Relaxed surfaces of Eu2Pd6Si (R-3m)

Miller indices refer to the conventional cell with roughly a = 5.9 Å, c = 16.4 Å. A slab's termination, or an adsorbate's site, needn't be the most stable one. Unless it was free, the lattice is the bulk crystal's, which may come from another functional.

A (10-11) slab (4 Eu, 12 Pd and 2 Si atoms, net moment 27.1 μB), relaxed in RPBE:
18
Lattice="5.993 0 0 -2.9965 5.8097 0 0 0 23.075" pbc="T T F"
Eu 0 4.138 7.648
Pd 1.531 1.248 7.725
Pd 4.462 1.248 7.725
Pd 2.997 3.618 8.133
Si 0 0.02 9.064
Pd 0 2.116 10.246
Eu 2.997 1.544 10.362
Pd -1.446 4.533 10.396
Pd 1.446 4.533 10.396
Eu 0 0.002 12.713
Pd -1.446 2.822 12.679
Pd 1.446 2.822 12.679
Pd 0 5.239 12.829
Si 2.997 1.525 14.011
Pd 2.997 3.737 14.942
Pd 1.465 0.298 15.35
Pd 4.528 0.298 15.35
Eu 0 3.217 15.427

A (10-11) slab with O added as an adsorbate (4 Eu, 1 O, 12 Pd and 2 Si atoms, net moment 27 μB), relaxed in RPBE with the first 9 atoms held:
19
Lattice="5.993 0 0 -2.9965 5.8097 0 0 0 23.075" pbc="T T F"
Eu 0 4.138 6.398
Pd 1.531 1.248 6.475
Pd 4.462 1.248 6.475
Pd 2.997 3.618 6.883
Si 0 0.02 7.814
Pd 0 2.116 8.996
Eu 2.997 1.544 9.112
Pd -1.446 4.533 9.146
Pd 1.446 4.533 9.146
Eu 0.01 0.01 11.444
Pd -1.421 2.815 11.413
Pd 1.44 2.815 11.414
Pd 0.009 5.2 11.653
Si 3.008 1.524 12.7
Pd 3.008 3.725 13.597
Pd 1.592 0.239 14.101
Pd 4.425 0.241 14.101
Eu 0.011 3.123 14.33
O 0.013 1.078 15.157

A (10-11) slab with CO added as an adsorbate (1 C, 4 Eu, 1 O, 12 Pd and 2 Si atoms, net moment 27.2 μB), relaxed in RPBE with the first 9 atoms held:
20
Lattice="5.993 0 0 -2.9965 5.8097 0 0 0 23.075" pbc="T T F"
Eu 0 4.138 6.398
Pd 1.531 1.248 6.475
Pd 4.462 1.248 6.475
Pd 2.997 3.618 6.883
Si 0 0.02 7.814
Pd 0 2.116 8.996
Eu 2.997 1.544 9.112
Pd -1.446 4.533 9.146
Pd 1.446 4.533 9.146
Pd -1.439 2.834 11.443
Pd 1.44 2.834 11.443
Eu -2.996 5.808 11.412
Pd 0 5.23 11.61
Si 2.997 1.524 12.73
Pd 2.997 3.695 13.753
Pd 1.479 0.156 14.094
Pd 4.515 0.156 14.093
Eu 0 3.074 14.186
C 2.997 5.067 15.374
O 2.997 4.959 16.563
